Relaxed structures: IrGaO4

In IrGaO4, a fraction x of the Ga atoms was replaced by Cr. Every composition used one cell of 12 atoms with 2 of these sites, and the atoms and the lattice relaxed.

IrGaO4 (Cmmm), relaxed in r2SCAN:
{"group": "Cmmm", "cell": {"a": 6.318, "b": 6.421, "c": 3.07}, "sites": [["Ga", "2a", 0, 0, 0], ["Ir", "2c", 0, 0.5, 0.5], ["O", "4h", 0.1947, 0, 0.5], ["O", "4i", 0, 0.3104, 0]]}

IrGaO4 (Cmmm), relaxed in PBEsol:
{"group": "Cmmm", "cell": {"a": 6.314, "b": 6.422, "c": 3.073}, "sites": [["Ga", "2a", 0, 0, 0], ["Ir", "2c", 0, 0.5, 0.5], ["O", "4h", 0.1947, 0, 0.5], ["O", "4i", 0, 0.3118, 0]]}

IrGaO4 (Cmmm), relaxed in HSE06:
{"group": "Cmmm", "cell": {"a": 6.294, "b": 6.436, "c": 3.053}, "sites": [["Ga", "2a", 0, 0, 0], ["Ir", "2c", 0, 0.5, 0.5], ["O", "4h", 0.1962, 0, 0.5], ["O", "4i", 0, 0.3117, 0]]}

Ir2CrGaO8 (Immm), spin-polarized, relaxed in PBEsol:
{"group": "Immm", "cell": {"a": 6.119, "b": 6.277, "c": 6.323}, "sites": [["Cr", "2a", 0, 0, 0], ["Ga", "2b", 0, 0.5, 0.5], ["Ir", "4f", 0.2487, 0.5, 0], ["O", "4i", 0, 0, 0.3039], ["O", "4j", 0, 0.5, 0.1934], ["O", "8n", 0.2416, 0.1922, 0]]}

IrCrO4 (Cmmm), spin-polarized, relaxed in r2SCAN:
{"group": "Cmmm", "cell": {"a": 6.289, "b": 6.324, "c": 3.056}, "sites": [["Cr", "2a", 0, 0, 0], ["Ir", "2c", 0, 0.5, 0.5], ["O", "4h", 0.1919, 0, 0.5], ["O", "4i", 0, 0.3031, 0]]}

IrCrO4 (Cmmm), spin-polarized, relaxed in PBEsol:
{"group": "Cmmm", "cell": {"a": 6.261, "b": 6.279, "c": 3.032}, "sites": [["Cr", "2a", 0, 0, 0], ["Ir", "2c", 0, 0.5, 0.5], ["O", "4h", 0.1894, 0, 0.5], ["O", "4i", 0, 0.3005, 0]]}
